Relaxed crystal structures

Bi16CdNi7O48 (C2/m), relaxed in r2SCAN+U:
{"group": "C2/m", "cell": {"a": 9.696, "b": 19.551, "c": 9.698, "beta": 90.01}, "sites": [["Bi", "4g", 0, 0.1697, 0], ["Bi", "4g", 0, 0.3349, 0], ["Bi", "4h", 0, 0.1662, 0.5], ["Bi", "4h", 0, 0.3325, 0.5], ["Bi", "8j", 0.2466, 0.4159, 0.746], ["Bi", "8j", 0.2479, 0.4157, 0.2525], ["Cd", "2a", 0, 0, 0], ["Ni", "2b", 0, 0.5, 0], ["Ni", "2c", 0, 0, 0.5], ["Ni", "2d", 0, 0.5, 0.5], ["Ni", "8j", 0.2487, 0.2499, 0.25], ["O", "4i", 0.1492, 0, 0.6535], ["O", "4i", 0.1586, 0, 0.16], ["O", "4i", 0.3464, 0, 0.8502], ["O", "4i", 0.3525, 0, 0.3531], ["O", "8j", 0.0942, 0.4179, 0.4056], ["O", "8j", 0.0952, 0.4188, 0.9035], ["O", "8j", 0.0962, 0.0817, 0.4056], ["O", "8j", 0.0978, 0.2496, 0.3998], ["O", "8j", 0.1005, 0.0895, 0.9002], ["O", "8j", 0.1011, 0.2518, 0.9018], ["O", "8j", 0.1498, 0.3316, 0.1581], ["O", "8j", 0.1543, 0.3307, 0.6533], ["O", "8j", 0.1546, 0.1678, 0.1561], ["O", "8j", 0.1581, 0.1688, 0.6504]]}

Bi16Ni7TiO48 (C2/m), relaxed in r2SCAN+U:
{"group": "C2/m", "cell": {"a": 9.68, "b": 19.567, "c": 9.68, "beta": 90.05}, "sites": [["Bi", "4g", 0, 0.1674, 0], ["Bi", "4g", 0, 0.3337, 0], ["Bi", "4h", 0, 0.1654, 0.5], ["Bi", "4h", 0, 0.3314, 0.5], ["Bi", "8j", 0.2477, 0.083, 0.7527], ["Bi", "8j", 0.2486, 0.0842, 0.2481], ["Ni", "2a", 0, 0, 0], ["Ni", "2b", 0, 0.5, 0], ["Ni", "2c", 0, 0, 0.5], ["Ni", "8j", 0.2499, 0.2504, 0.2505], ["Ti", "2d", 0, 0.5, 0.5], ["O", "4i", 0.1505, 0, 0.6503], ["O", "4i", 0.1521, 0, 0.1516], ["O", "4i", 0.3501, 0, 0.8497], ["O", "4i", 0.3541, 0, 0.3535], ["O", "8j", 0.0932, 0.4227, 0.4069], ["O", "8j", 0.0945, 0.0817, 0.9058], ["O", "8j", 0.0963, 0.0808, 0.404], ["O", "8j", 0.0958, 0.4188, 0.9042], ["O", "8j", 0.0997, 0.249, 0.3999], ["O", "8j", 0.1003, 0.2504, 0.9003], ["O", "8j", 0.152, 0.3325, 0.1581], ["O", "8j", 0.1543, 0.1692, 0.1548], ["O", "8j", 0.1536, 0.3323, 0.6534], ["O", "8j", 0.158, 0.1673, 0.6522]]}

Bi16Ni7MoO48 (C2/m), relaxed in r2SCAN+U:
{"group": "C2/m", "cell": {"a": 9.701, "b": 19.657, "c": 9.703, "beta": 90.08}, "sites": [["Bi", "4g", 0, 0.1679, 0], ["Bi", "4g", 0, 0.3336, 0], ["Bi", "4h", 0, 0.1641, 0.5], ["Bi", "4h", 0, 0.3289, 0.5], ["Bi", "8j", 0.2461, 0.0829, 0.2456], ["Bi", "8j", 0.2475, 0.0854, 0.7536], ["Ni", "2a", 0, 0, 0], ["Ni", "2b", 0, 0.5, 0], ["Ni", "2c", 0, 0, 0.5], ["Ni", "8j", 0.2484, 0.2502, 0.75], ["Mo", "2d", 0, 0.5, 0.5], ["O", "4i", 0.1496, 0, 0.3481], ["O", "4i", 0.154, 0, 0.8475], ["O", "4i", 0.3489, 0, 0.1493], ["O", "4i", 0.3568, 0, 0.644], ["O", "8j", 0.0933, 0.0817, 0.0934], ["O", "8j", 0.0929, 0.4257, 0.5927], ["O", "8j", 0.0962, 0.0799, 0.5968], ["O", "8j", 0.0961, 0.419, 0.0953], ["O", "8j", 0.0992, 0.2465, 0.6012], ["O", "8j", 0.1009, 0.2503, 0.0992], ["O", "8j", 0.1508, 0.3329, 0.8412], ["O", "8j", 0.1532, 0.1694, 0.8476], ["O", "8j", 0.1566, 0.3321, 0.3426], ["O", "8j", 0.1596, 0.1667, 0.3489]]}

SrBi16Ni7O48 (C2/m), relaxed in r2SCAN+U:
{"group": "C2/m", "cell": {"a": 9.721, "b": 19.629, "c": 9.733, "beta": 90.11}, "sites": [["Sr", "2a", 0, 0, 0], ["Bi", "4g", 0, 0.1726, 0], ["Bi", "4g", 0, 0.3362, 0], ["Bi", "4h", 0, 0.1661, 0.5], ["Bi", "4h", 0, 0.3318, 0.5], ["Bi", "8j", 0.2435, 0.4155, 0.2578], ["Bi", "8j", 0.247, 0.4149, 0.7462], ["Ni", "2b", 0, 0.5, 0], ["Ni", "2c", 0, 0, 0.5], ["Ni", "2d", 0, 0.5, 0.5], ["Ni", "8j", 0.2474, 0.2497, 0.7501], ["O", "4i", 0.1463, 0, 0.3419], ["O", "4i", 0.1651, 0, 0.8309], ["O", "4i", 0.3424, 0, 0.1481], ["O", "4i", 0.3558, 0, 0.6439], ["O", "8j", 0.0939, 0.4176, 0.5934], ["O", "8j", 0.095, 0.4194, 0.0972], ["O", "8j", 0.097, 0.2493, 0.6006], ["O", "8j", 0.0976, 0.0817, 0.5926], ["O", "8j", 0.1029, 0.2536, 0.0968], ["O", "8j", 0.1048, 0.0959, 0.1018], ["O", "8j", 0.1455, 0.3315, 0.8389], ["O", "8j", 0.1542, 0.1672, 0.842], ["O", "8j", 0.1537, 0.3299, 0.3476], ["O", "8j", 0.1601, 0.1692, 0.3523]]}

CaBi16Ni7O48 (C2/m), relaxed in r2SCAN+U:
{"group": "C2/m", "cell": {"a": 9.698, "b": 19.565, "c": 9.705, "beta": 90.07}, "sites": [["Ca", "2a", 0, 0, 0], ["Bi", "4g", 0, 0.1705, 0], ["Bi", "4g", 0, 0.3352, 0], ["Bi", "4h", 0, 0.1662, 0.5], ["Bi", "4h", 0, 0.3325, 0.5], ["Bi", "8j", 0.2458, 0.4159, 0.255], ["Bi", "8j", 0.248, 0.4154, 0.7476], ["Ni", "2b", 0, 0.5, 0], ["Ni", "2c", 0, 0, 0.5], ["Ni", "2d", 0, 0.5, 0.5], ["Ni", "8j", 0.2483, 0.2498, 0.75], ["O", "4i", 0.1479, 0, 0.3446], ["O", "4i", 0.1601, 0, 0.8377], ["O", "4i", 0.3449, 0, 0.1489], ["O", "4i", 0.3533, 0, 0.6463], ["O", "8j", 0.0945, 0.4178, 0.5942], ["O", "8j", 0.0951, 0.419, 0.0966], ["O", "8j", 0.0968, 0.0817, 0.5937], ["O", "8j", 0.0979, 0.2495, 0.6001], ["O", "8j", 0.1013, 0.0909, 0.0996], ["O", "8j", 0.1017, 0.2523, 0.0978], ["O", "8j", 0.1489, 0.3315, 0.8414], ["O", "8j", 0.1543, 0.1675, 0.8433], ["O", "8j", 0.154, 0.3306, 0.3468], ["O", "8j", 0.1581, 0.1689, 0.3498]]}

Bi2NiO6 (P42/mnm), relaxed in HSEsol:
{"group": "P4_2/mnm", "cell": {"a": 4.77, "c": 9.578}, "sites": [["Bi", "4e", 0, 0, 0.3329], ["Ni", "2a", 0, 0, 0], ["O", "4f", 0.302, 0.302, 0], ["O", "8j", 0.3086, 0.3086, 0.3357]]}

Bi16MgNi7O48 (C2/m), relaxed in r2SCAN+U:
{"group": "C2/m", "cell": {"a": 9.662, "b": 19.465, "c": 9.663, "beta": 90.03}, "sites": [["Bi", "4g", 0, 0.1669, 0], ["Bi", "4g", 0, 0.3337, 0], ["Bi", "4h", 0, 0.1664, 0.5], ["Bi", "4h", 0, 0.3335, 0.5], ["Bi", "8j", 0.2494, 0.4166, 0.2507], ["Bi", "8j", 0.25, 0.0837, 0.25], ["Mg", "2a", 0, 0, 0], ["Ni", "2b", 0, 0.5, 0], ["Ni", "2c", 0, 0, 0.5], ["Ni", "2d", 0, 0.5, 0.5], ["Ni", "8j", 0.2497, 0.2499, 0.75], ["O", "4i", 0.15, 0, 0.3485], ["O", "4i", 0.1521, 0, 0.8478], ["O", "4i", 0.3484, 0, 0.15], ["O", "4i", 0.3501, 0, 0.6497], ["O", "8j", 0.0954, 0.4184, 0.0957], ["O", "8j", 0.0955, 0.4182, 0.5955], ["O", "8j", 0.0956, 0.0817, 0.5953], ["O", "8j", 0.096, 0.0829, 0.096], ["O", "8j", 0.0991, 0.2499, 0.5996], ["O", "8j", 0.0997, 0.2502, 0.0993], ["O", "8j", 0.1545, 0.1681, 0.8454], ["O", "8j", 0.1539, 0.3317, 0.8451], ["O", "8j", 0.155, 0.1684, 0.3461], ["O", "8j", 0.1545, 0.3316, 0.3457]]}

Bi2MgO6 (P42/mnm), relaxed in r2SCAN+U:
{"group": "P4_2/mnm", "cell": {"a": 4.843, "c": 9.763}, "sites": [["Bi", "4e", 0, 0, 0.333], ["Mg", "2a", 0, 0, 0], ["O", "4f", 0.3035, 0.3035, 0], ["O", "8j", 0.3075, 0.3075, 0.3344]]}

Bi16ZnNi7O48 (C2/m), relaxed in r2SCAN+U:
{"group": "C2/m", "cell": {"a": 9.665, "b": 19.468, "c": 9.665, "beta": 90.01}, "sites": [["Bi", "4g", 0, 0.1669, 0], ["Bi", "4g", 0, 0.3337, 0], ["Bi", "4h", 0, 0.1664, 0.5], ["Bi", "4h", 0, 0.3334, 0.5], ["Bi", "8j", 0.2495, 0.4164, 0.7494], ["Bi", "8j", 0.2496, 0.4163, 0.2504], ["Zn", "2a", 0, 0, 0], ["Ni", "2b", 0, 0.5, 0], ["Ni", "2c", 0, 0, 0.5], ["Ni", "2d", 0, 0.5, 0.5], ["Ni", "8j", 0.2498, 0.25, 0.25], ["O", "4i", 0.1505, 0, 0.651], ["O", "4i", 0.1517, 0, 0.1517], ["O", "4i", 0.3489, 0, 0.8496], ["O", "4i", 0.35, 0, 0.3502], ["O", "8j", 0.0955, 0.0817, 0.4045], ["O", "8j", 0.0952, 0.4182, 0.4046], ["O", "8j", 0.0954, 0.4184, 0.9044], ["O", "8j", 0.0963, 0.0829, 0.9037], ["O", "8j", 0.099, 0.2499, 0.4003], ["O", "8j", 0.0996, 0.2502, 0.9007], ["O", "8j", 0.1537, 0.3316, 0.1551], ["O", "8j", 0.1545, 0.1682, 0.1546], ["O", "8j", 0.1553, 0.1684, 0.6536], ["O", "8j", 0.1546, 0.3315, 0.6543]]}

Bi16Ni7VO48 (C2/m), relaxed in r2SCAN+U:
{"group": "C2/m", "cell": {"a": 9.669, "b": 19.569, "c": 9.669, "beta": 90.03}, "sites": [["Bi", "4g", 0, 0.1671, 0], ["Bi", "4g", 0, 0.3335, 0], ["Bi", "4h", 0, 0.1657, 0.5], ["Bi", "4h", 0, 0.332, 0.5], ["Bi", "8j", 0.2482, 0.0828, 0.7521], ["Bi", "8j", 0.2496, 0.0846, 0.2492], ["Ni", "2a", 0, 0, 0], ["Ni", "2b", 0, 0.5, 0], ["Ni", "2c", 0, 0, 0.5], ["Ni", "8j", 0.2495, 0.2507, 0.2503], ["V", "2d", 0, 0.5, 0.5], ["O", "4i", 0.1503, 0, 0.6501], ["O", "4i", 0.1537, 0, 0.1535], ["O", "4i", 0.3503, 0, 0.8498], ["O", "4i", 0.3588, 0, 0.3585], ["O", "8j", 0.092, 0.4235, 0.4081], ["O", "8j", 0.0947, 0.0814, 0.9056], ["O", "8j", 0.0952, 0.4189, 0.9034], ["O", "8j", 0.097, 0.0808, 0.4047], ["O", "8j", 0.0993, 0.2494, 0.3998], ["O", "8j", 0.1006, 0.2501, 0.9005], ["O", "8j", 0.1516, 0.3327, 0.1584], ["O", "8j", 0.1542, 0.169, 0.1549], ["O", "8j", 0.154, 0.3318, 0.6536], ["O", "8j", 0.1584, 0.1672, 0.6518]]}
